Relaxed structures: Ta on In2AsP(001)

The contact is strained to fit the semiconductor's face, in one or more orientations, and the learned potential PET-MAD chose the terminations. DFT then relaxed each cell, with the semiconductor's middle held.

A periodic cell with two interfaces (As26In40P23Ta64), relaxed in r2SCAN:
153
Lattice="-8.4947 4.2479 0 -4.2473 -8.4958 0 -4.7229 -1.203 38.7121" pbc="T T T"
As -10.618 -4.248 0
As -6.371 -4.248 0
As -2.124 -4.248 0
As -6.371 0 0
As -2.124 0 0
In -6.371 -6.372 1.548
In -10.618 -2.124 1.548
In -6.371 -2.124 1.548
In -2.124 -2.124 1.548
In -6.371 2.124 1.548
P -8.495 -6.372 3.001
P -4.247 -6.372 3.001
P -8.495 -2.124 3.001
P -4.247 -2.124 3.001
P -8.495 2.124 3.001
In -12.742 -4.248 4.454
In -8.495 -4.248 4.454
In -4.247 -4.248 4.454
In -8.495 0 4.454
In -4.247 0 4.454
As -10.618 -4.248 6.001
As -6.371 -4.248 6.001
As -10.618 0 6.001
As -6.371 0 6.001
As -2.124 0 6.001
In -6.341 -6.328 7.532
In -2.163 -2.157 7.514
In -6.359 2.123 7.539
In -10.563 -2.133 7.591
In -6.421 -2.128 7.582
P -4.215 -6.314 9.026
P -8.488 -6.229 8.959
P -4.271 -2.15 9.008
P -8.514 2.085 8.954
P -8.487 -2.228 9.178
In -3.566 0.068 10.086
In -13.471 -4.229 10.19
In -8.549 0.007 10.451
In -4.164 -4.228 10.598
In -8.445 -4.364 10.866
As -8.339 -7.301 12.527
As -12.407 -5.189 12.515
As -6.201 -3.053 12.455
As -2.943 -2.029 12.514
As -10.357 -1.065 12.454
P -5.126 -6.283 12.733
P -7.178 0.104 12.69
Ta -4.042 -4.181 13.543
Ta -7.261 -5.196 13.607
Ta -5.104 -0.982 13.649
Ta -9.32 1.158 13.617
Ta -6.146 -8.367 13.654
Ta -10.406 -6.273 13.727
Ta -11.467 -3.065 13.741
Ta -8.272 -2.023 13.743
Ta -8.28 -7.344 15.317
Ta -12.544 -5.204 15.323
Ta -9.341 -4.148 15.251
Ta -6.161 -3.089 15.29
Ta -2.966 -2.023 15.309
Ta -10.402 -0.953 15.304
Ta -7.219 0.103 15.346
Ta -5.112 -6.27 15.351
Ta -6.166 -8.399 16.91
Ta -10.401 -6.275 16.914
Ta -7.238 -5.199 16.898
Ta -4.041 -4.144 16.884
Ta -11.46 -3.081 16.884
Ta -8.28 -2.029 16.901
Ta -5.095 -0.964 16.912
Ta -9.342 1.161 16.909
Ta -8.286 -7.336 18.52
Ta -12.531 -5.221 18.522
Ta -9.344 -4.148 18.541
Ta -6.158 -3.091 18.494
Ta -13.591 -2.01 18.498
Ta -10.413 -0.953 18.503
Ta -7.215 0.1 18.515
Ta -11.466 2.213 18.489
Ta -10.407 -6.286 20.109
Ta -7.215 -5.207 20.082
Ta -14.659 -4.151 20.089
Ta -11.468 -3.079 20.077
Ta -8.272 -2.019 20.102
Ta -5.103 -0.966 20.113
Ta -12.541 0.1 20.11
Ta -9.343 1.156 20.123
Ta -8.289 -7.332 21.735
Ta -12.526 -5.212 21.697
Ta -9.342 -4.146 21.707
Ta -6.169 -3.089 21.736
Ta -13.594 -2.027 21.699
Ta -10.407 -0.972 21.694
Ta -7.218 0.098 21.731
Ta -11.479 2.223 21.691
Ta -10.419 -6.276 23.311
Ta -14.654 -4.157 23.282
Ta -11.472 -3.092 23.285
Ta -8.289 -2.009 23.316
Ta -5.098 -0.968 23.313
Ta -12.526 0.091 23.279
Ta -9.351 1.157 23.279
Ta -7.224 -5.208 23.359
Ta -8.292 -7.325 24.886
Ta -9.323 -4.132 24.86
Ta -13.615 -2.021 24.876
Ta -12.546 -5.246 24.962
Ta -6.191 -3.104 24.956
Ta -10.391 -0.947 24.953
Ta -11.463 2.205 24.967
Ta -7.227 0.097 25.124
P -9.364 1.156 25.936
As -11.498 -3.11 26.046
As -10.291 -6.179 26.12
As -14.671 -4.113 26.092
As -8.292 -2.08 26.147
As -5.062 -1 26.123
As -12.61 0.06 26.072
In -6.778 -3.953 28.046
In -6.917 0.552 28.139
In -6.876 -6.841 28.356
In -11.097 0.171 28.552
In -11.08 -2.659 28.664
P -9.02 -7.604 29.62
P -8.857 -3.37 29.663
P -13.274 0.947 29.669
P -8.935 0.923 29.714
P -13.293 -3.312 29.757
In -9.002 -5.479 31.132
In -4.713 -1.195 31.131
In -13.22 -5.447 31.162
In -13.238 -1.153 31.187
In -8.929 -1.239 31.16
As -15.341 -5.451 32.711
As -11.094 -5.451 32.711
As -6.847 -5.451 32.711
As -11.094 -1.203 32.711
As -6.847 -1.203 32.711
In -11.094 -7.575 34.259
In -15.341 -3.327 34.259
In -11.094 -3.327 34.259
In -6.847 -3.327 34.259
In -11.094 0.921 34.259
P -8.97 -7.575 35.712
P -13.218 -3.327 35.712
P -8.97 -3.327 35.712
P -13.218 0.921 35.712
P -8.97 0.921 35.712
In -13.218 -5.451 37.165
In -8.97 -5.451 37.165
In -13.218 -1.203 37.165
In -8.97 -1.203 37.165
In -4.723 -1.203 37.165
